Relaxed structures: P6/mmm TaB2(0001) on I4/mmm NbGa3(001)

5 cells of TaB2(0001) on 3 of NbGa3(001), with [1-100] along [110]; the film is strained by +4.0% and +0.1% in the plane and −1.3% along its normal. The learned potential PET-MAD placed the film on the substrate, for up to three pairs of terminations. DFT then relaxed up to 6 Å on each side of the interface, with the rest of the substrate held and the rest of the film rigid, and the same atoms of each slab alone.

The interface (40 B, 27 Ga, 9 Nb and 20 Ta atoms), relaxed in r2SCAN+rVV10:
96
Lattice="3.7789 3.7789 0 -7.5579 3.7789 0 0 0 38.4" pbc="T T F"
Ga -3.778 1.897 6.895
Ga 0.001 1.897 6.895
Ga -5.673 3.784 6.882
Ga -1.894 3.784 6.882
Ga 1.885 3.784 6.882
Ga -3.778 5.676 6.895
Ga -1.884 1.889 9.055
Ga -5.662 5.668 9.055
Ga -1.884 5.668 9.055
Nb -7.555 3.777 9.216
Nb -3.776 3.777 9.216
Nb 0.003 3.777 9.216
Ga -3.776 1.89 11.315
Ga 0.003 1.89 11.315
Ga -5.667 3.781 11.315
Ga -1.888 3.781 11.315
Ga 1.891 3.781 11.315
Ga -3.776 5.668 11.315
Ga 0.006 0.005 13.537
Nb -1.892 1.889 13.493
Ga -3.776 3.78 13.542
Ga 0.002 3.776 13.537
Nb -5.659 5.672 13.492
Nb -1.886 5.669 13.504
Ga -3.755 1.913 15.704
Ga 0.003 1.889 15.708
Ga -5.69 3.762 15.714
Ga -1.859 3.8 15.714
Ga 1.892 3.78 15.694
Ga -3.794 5.65 15.702
Nb -0.011 0.014 17.815
Nb 0.021 3.766 17.82
Nb -3.779 3.783 17.863
Ga -1.95 1.856 18.176
Ga -5.599 5.712 18.176
Ga -1.887 5.665 18.171
Ta -4.102 2.268 20.334
Ta -1.151 3.105 20.342
Ta 1.878 3.798 20.326
Ta -6.437 4.501 20.342
Ta -3.476 5.331 20.334
B -0.644 1.289 21.843
B 0.617 2.535 21.844
B -2.395 1.782 21.871
B -2.911 3.561 21.868
B -4.672 4.041 21.867
B 0.126 4.304 21.873
B -1.658 4.818 21.86
B -5.187 5.819 21.87
B -2.145 6.563 21.858
B -3.929 7.076 21.873
Ta -4.166 2.282 23.511
Ta -1.146 3.044 23.514
Ta 1.877 3.801 23.51
Ta -6.437 4.558 23.512
Ta -3.417 5.32 23.511
B -0.642 1.283 25.127
B -2.406 1.784 25.127
B 0.617 2.539 25.127
B -2.909 3.551 25.127
B -4.674 4.051 25.127
B 0.114 4.307 25.127
B -1.651 4.807 25.127
B -5.176 5.818 25.127
B -2.153 6.574 25.127
B -3.918 7.074 25.127
Ta -4.169 2.289 26.761
Ta -1.146 3.045 26.761
Ta 1.877 3.801 26.761
Ta -6.437 4.557 26.761
Ta -3.414 5.312 26.761
B -0.64 1.283 28.376
B -2.407 1.783 28.376
B 0.616 2.539 28.376
B -2.908 3.55 28.376
B -4.674 4.05 28.376
B 0.115 4.306 28.376
B -1.651 4.806 28.376
B -5.175 5.818 28.376
B -2.152 6.573 28.376
B -3.918 7.073 28.376
Ta -4.169 2.286 29.989
Ta -1.146 3.041 29.989
Ta 1.877 3.797 29.989
Ta -6.436 4.553 29.989
Ta -3.413 5.309 29.989
B -0.637 1.283 31.59
B -2.409 1.78 31.588
B 0.615 2.536 31.588
B -2.904 3.551 31.59
B -4.676 4.047 31.588
B 0.119 4.306 31.59
B -1.653 4.803 31.588
B -5.171 5.818 31.59
B -2.148 6.574 31.59
B -3.92 7.07 31.588

The strained slab of P6/mmm TaB2(0001) alone (40 B and 20 Ta atoms), relaxed in r2SCAN+rVV10:
60
Lattice="3.7789 3.7789 0 -7.5579 3.7789 0 0 0 25.6" pbc="T T F"
Ta -4.166 2.295 7.235
Ta -1.143 3.05 7.235
Ta 1.881 3.806 7.235
Ta -6.433 4.562 7.235
Ta -3.41 5.318 7.235
B -0.636 1.288 8.704
B -2.405 1.789 8.704
B 0.618 2.545 8.704
B -2.903 3.555 8.704
B -4.672 4.057 8.704
B 0.12 4.311 8.704
B -1.649 4.812 8.704
B -5.171 5.823 8.704
B -2.148 6.578 8.704
B -3.917 7.08 8.704
Ta -4.166 2.294 10.36
Ta -1.143 3.05 10.36
Ta 1.881 3.806 10.36
Ta -6.433 4.562 10.36
Ta -3.41 5.317 10.36
B -0.638 1.288 11.984
B -2.403 1.789 11.985
B 0.621 2.545 11.985
B -2.905 3.556 11.984
B -4.67 4.056 11.985
B 0.118 4.312 11.984
B -1.647 4.812 11.985
B -5.173 5.823 11.984
B -2.15 6.579 11.984
B -3.914 7.079 11.985
Ta -4.166 2.294 13.618
Ta -1.143 3.05 13.618
Ta 1.881 3.806 13.618
Ta -6.433 4.562 13.618
Ta -3.41 5.317 13.618
B -0.637 1.288 15.233
B -2.403 1.788 15.233
B 0.62 2.544 15.233
B -2.904 3.555 15.233
B -4.67 4.055 15.233
B 0.119 4.311 15.233
B -1.647 4.811 15.233
B -5.171 5.823 15.233
B -2.148 6.578 15.233
B -3.915 7.078 15.233
Ta -4.166 2.291 16.846
Ta -1.142 3.046 16.846
Ta 1.881 3.802 16.846
Ta -6.433 4.558 16.846
Ta -3.41 5.314 16.846
B -0.633 1.288 18.447
B -2.405 1.785 18.445
B 0.618 2.541 18.445
B -2.901 3.556 18.447
B -4.672 4.052 18.445
B 0.123 4.311 18.447
B -1.649 4.808 18.445
B -5.168 5.823 18.447
B -2.145 6.579 18.447
B -3.916 7.076 18.445

The interface (40 B, 27 Ga, 9 Nb and 20 Ta atoms), relaxed in r2SCAN+rVV10:
96
Lattice="3.7789 3.7789 0 -7.5579 3.7789 0 0 0 38.4" pbc="T T F"
Ga -3.769 3.772 6.872
Ga 0.009 3.772 6.872
Ga -3.77 7.551 6.872
Nb -1.885 1.888 7.347
Nb -5.664 5.667 7.347
Nb -1.885 5.667 7.347
Ga -3.775 1.89 9.382
Ga 0.004 1.89 9.382
Ga -5.664 3.778 9.381
Ga -1.885 3.778 9.381
Ga 1.894 3.778 9.381
Ga -3.775 5.669 9.382
Ga -1.886 1.888 11.497
Ga -5.665 5.667 11.497
Ga -1.886 5.667 11.497
Nb -7.556 3.778 11.635
Nb -3.777 3.778 11.635
Nb 0.002 3.778 11.635
Ga 0.003 1.89 13.75
Ga -3.781 1.893 13.761
Ga -5.663 3.778 13.76
Ga -1.89 3.779 13.76
Ga 1.892 3.779 13.752
Ga -3.772 5.665 13.762
Ga -0.006 0.011 15.933
Nb -1.902 1.906 15.934
Ga 0.012 3.769 15.933
Nb -5.65 5.654 15.933
Ga -3.776 3.78 15.967
Nb -1.886 5.669 16.065
Ga 0.003 1.89 18.064
Ga -1.832 3.737 18.129
Ga -5.72 3.825 18.13
Ga 1.893 3.779 18.055
Ga 0.047 5.61 18.135
Ga -3.819 5.729 18.135
Ta -0.335 0.341 20.317
Ta 0.348 3.436 20.318
Ta -1.883 5.668 20.253
Ta -2.645 2.652 20.433
Ta -4.899 4.903 20.433
B 0.883 1.651 21.86
B -0.869 2.126 21.86
B 2.136 2.901 21.862
B -4.408 3.144 21.875
B -6.173 3.638 21.886
B -1.371 3.918 21.886
B -3.136 4.412 21.875
B 1.657 4.654 21.863
B -0.132 5.156 21.887
B -3.634 6.179 21.887
Ta -0.37 0.374 23.523
Ta -2.634 2.641 23.523
Ta 0.383 3.403 23.523
Ta -4.91 4.915 23.523
Ta -1.883 5.667 23.519
B 0.889 1.638 25.142
B -0.875 2.139 25.143
B 2.148 2.894 25.143
B -4.401 3.15 25.142
B -6.166 3.65 25.143
B -1.378 3.906 25.142
B -3.143 4.406 25.143
B 1.645 4.662 25.142
B -0.12 5.162 25.143
B -3.646 6.173 25.142
Ta -0.371 0.377 26.777
Ta -2.638 2.644 26.777
Ta 0.385 3.4 26.777
Ta -4.906 4.912 26.777
Ta -1.883 5.667 26.777
B 0.891 1.638 28.392
B -0.876 2.138 28.392
B 2.147 2.894 28.392
B -4.4 3.149 28.392
B -6.166 3.649 28.392
B -1.377 3.905 28.392
B -3.143 4.405 28.392
B 1.646 4.661 28.392
B -0.12 5.161 28.392
B -3.644 6.173 28.392
Ta -0.371 0.373 30.004
Ta -2.638 2.641 30.004
Ta 0.385 3.396 30.004
Ta -4.906 4.908 30.004
Ta -1.883 5.664 30.004
B 0.894 1.638 31.605
B -0.878 2.135 31.603
B 2.146 2.891 31.603
B -4.396 3.15 31.605
B -6.168 3.646 31.603
B -1.373 3.906 31.605
B -3.145 4.402 31.603
B 1.65 4.661 31.605
B -0.122 5.158 31.603
B -3.641 6.173 31.605

The interface (40 B, 27 Ga, 9 Nb and 20 Ta atoms), relaxed in r2SCAN+rVV10:
96
Lattice="3.7789 3.7789 0 -7.5579 3.7789 0 0 0 38.4" pbc="T T F"
Ga -3.778 1.897 7.048
Ga 0.001 1.897 7.048
Ga -5.673 3.784 7.036
Ga -1.894 3.784 7.036
Ga 1.885 3.784 7.036
Ga -3.778 5.676 7.048
Ga -1.884 1.889 9.208
Ga -5.662 5.668 9.208
Ga -1.884 5.668 9.208
Nb -7.555 3.777 9.37
Nb -3.776 3.777 9.37
Nb 0.003 3.777 9.37
Ga -3.776 1.89 11.469
Ga 0.003 1.89 11.469
Ga -5.667 3.781 11.469
Ga -1.888 3.781 11.469
Ga 1.891 3.781 11.469
Ga -3.776 5.668 11.469
Ga 3.744 3.746 13.603
Ga -3.773 3.787 13.637
Ga 0.008 3.782 13.638
Nb -1.901 1.905 13.7
Nb 1.868 1.867 13.713
Nb -1.871 5.66 13.704
Ga -0.015 1.799 15.693
Ga -5.767 3.768 15.695
Ga -3.704 1.923 15.87
Ga 1.804 3.757 15.906
Ga -1.856 3.856 15.866
Ga -3.803 5.586 15.899
Ga -1.178 2.245 17.885
Ga -1.536 6.381 17.88
Nb -3.944 7.39 17.927
Ga -5.808 5.525 18.053
Nb -2.944 4.043 18.523
Nb 0.264 4.62 18.522
B 1.085 1.086 20.032
B 1.951 4.105 20.01
B -3.454 5.736 20.002
B -2.386 2.152 20.11
B -4.156 2.658 20.069
B 0.634 2.87 20.108
B -1.121 3.4 20.067
B -4.686 4.412 20.107
B -1.627 5.177 20.106
B 3.632 3.634 20.199
Ta -2.907 3.899 21.749
Ta -0.651 1.652 21.765
Ta -5.904 3.121 21.763
Ta 0.117 4.653 21.751
Ta -5.173 6.156 21.796
B -2.407 2.148 23.346
B -4.159 2.634 23.347
B 0.616 2.9 23.347
B -1.143 3.398 23.345
B 3.645 3.644 23.349
B 1.876 4.151 23.344
B -4.658 4.395 23.348
B -6.437 4.898 23.347
B -1.635 5.152 23.344
B -3.405 5.653 23.339
Ta -0.639 1.63 24.969
Ta 2.384 2.385 24.969
Ta -5.929 3.141 24.969
Ta -2.906 3.897 24.969
Ta 0.117 4.653 24.969
B 1.124 1.124 26.603
B -2.402 2.135 26.602
B -4.166 2.636 26.603
B 0.621 2.891 26.602
B -1.143 3.391 26.603
B 3.645 3.647 26.602
B 1.88 4.147 26.603
B -4.669 4.403 26.602
B -1.646 5.158 26.602
B -3.411 5.659 26.603
Ta -0.64 1.628 28.226
Ta 2.384 2.384 28.226
Ta -5.93 3.14 28.226
Ta -2.907 3.896 28.226
Ta 0.116 4.651 28.226
B 1.124 1.123 29.9
B -2.403 2.133 29.9
B -4.167 2.635 29.9
B 0.62 2.889 29.9
B -1.143 3.39 29.9
B 3.643 3.645 29.9
B 1.88 4.146 29.9
B -4.671 4.401 29.9
B -1.648 5.156 29.9
B -3.411 5.658 29.9
Ta -0.639 1.627 31.436
Ta -5.929 3.139 31.436
Ta -2.906 3.895 31.436
Ta 0.117 4.65 31.436
Ta -5.173 6.162 31.436

The strained slab of P6/mmm TaB2(0001) alone (40 B and 20 Ta atoms), relaxed in r2SCAN+rVV10:
60
Lattice="3.7789 3.7789 0 -7.5579 3.7789 0 0 0 25.6" pbc="T T F"
B 1.092 1.105 7.136
B -2.43 2.115 7.137
B -4.198 2.617 7.136
B 0.593 2.871 7.137
B -1.175 3.372 7.136
B 3.616 3.626 7.137
B 1.849 4.129 7.136
B -4.698 4.383 7.137
B -1.674 5.138 7.137
B -3.442 5.64 7.136
Ta -0.669 1.61 8.775
Ta 2.354 2.366 8.775
Ta -5.959 3.122 8.775
Ta -2.936 3.878 8.775
Ta 0.087 4.633 8.775
B 1.091 1.107 10.357
B -2.428 2.113 10.357
B -4.2 2.619 10.357
B 0.595 2.869 10.357
B -1.177 3.375 10.357
B 3.618 3.625 10.357
B 1.847 4.13 10.357
B -4.696 4.381 10.357
B -1.673 5.136 10.357
B -3.444 5.642 10.357
Ta -0.669 1.61 11.982
Ta 2.354 2.366 11.982
Ta -5.959 3.122 11.982
Ta -2.936 3.878 11.982
Ta 0.087 4.633 11.982
B 1.094 1.105 13.616
B -2.432 2.116 13.615
B -4.196 2.616 13.616
B 0.591 2.872 13.615
B -1.173 3.372 13.616
B 3.615 3.628 13.615
B 1.85 4.128 13.616
B -4.699 4.383 13.615
B -1.676 5.139 13.615
B -3.441 5.639 13.616
Ta -0.67 1.609 15.239
Ta 2.354 2.365 15.239
Ta -5.96 3.12 15.239
Ta -2.937 3.876 15.239
Ta 0.086 4.632 15.239
B 1.094 1.104 16.913
B -2.433 2.114 16.913
B -4.197 2.615 16.913
B 0.59 2.87 16.913
B -1.173 3.371 16.913
B 3.613 3.626 16.913
B 1.85 4.127 16.913
B -4.701 4.381 16.913
B -1.678 5.137 16.913
B -3.441 5.638 16.913
Ta -0.669 1.608 18.449
Ta 2.354 2.364 18.449
Ta -5.959 3.12 18.449
Ta -2.936 3.875 18.449
Ta 0.087 4.631 18.449
